Relaxed crystal structures

ZrNbB2 (Amm2), relaxed in r2SCAN:
{"group": "Amm2", "cell": {"a": 3.186, "b": 3.412, "c": 9.169}, "sites": [["Zr", "2a", 0, 0, 0], ["Nb", "2b", 0.5, 0, 0.2868], ["B", "2a", 0, 0, 0.7066], ["B", "2b", 0.5, 0, 0.6009]]}

Nb2OsB2 (P4/mnc), relaxed in PBEsol:
{"group": "P4/mnc", "cell": {"a": 5.878, "c": 6.803}, "sites": [["Nb", "8h", 0.1644, 0.3135, 0], ["Os", "4e", 0, 0, 0.2796], ["B", "8g", 0.1142, 0.6142, 0.25]]}

NbPdB (Pnma), relaxed in r2SCAN:
{"group": "Pnma", "cell": {"a": 6.241, "b": 3.424, "c": 7.069}, "sites": [["Nb", "4c", 0.0307, 0.25, 0.6758], ["Pd", "4c", 0.1519, 0.25, 0.0553], ["B", "4c", 0.7402, 0.25, 0.1307]]}
